Relaxed point defects in TaRe2Si2 (I4/mmm)

Each is one defect in a periodic cell, named by the atoms that it adds and removes. Nearby atoms may have rearranged, and its site needn't be the most stable one. Unless it was free, the lattice is the bulk crystal's, which may come from another functional.

One interstitial H atom (HRe8Si8Ta4), relaxed in r2SCAN with the lattice free:
21
Lattice="-6.2513 0.0001 0.0005 0.0001 -6.2513 -0.0006 4.6878 -4.6879 7.3331" pbc="T T T"
Re -1.57 -4.632 1.742
Re -4.682 -4.632 1.768
Re -1.57 -1.519 1.768
Re -4.684 -1.518 1.877
Si -3.116 -6.192 2.93
Si -0.011 -6.191 2.908
Si -3.116 -3.085 2.936
Si -0.009 -3.086 2.93
Si -1.572 -4.629 4.349
Si -1.573 -7.774 4.355
Si 1.574 -7.775 4.376
Si 1.572 -4.629 4.355
Re -0.005 -6.197 5.408
Re -0.006 -9.334 5.516
Re 3.133 -9.334 5.542
Re 3.133 -6.195 5.516
Ta -1.546 -10.906 7.318
Ta 1.546 -10.906 7.308
Ta -1.547 -7.748 7.309
Ta 1.546 -7.747 7.3
H 0 -6.201 7.309
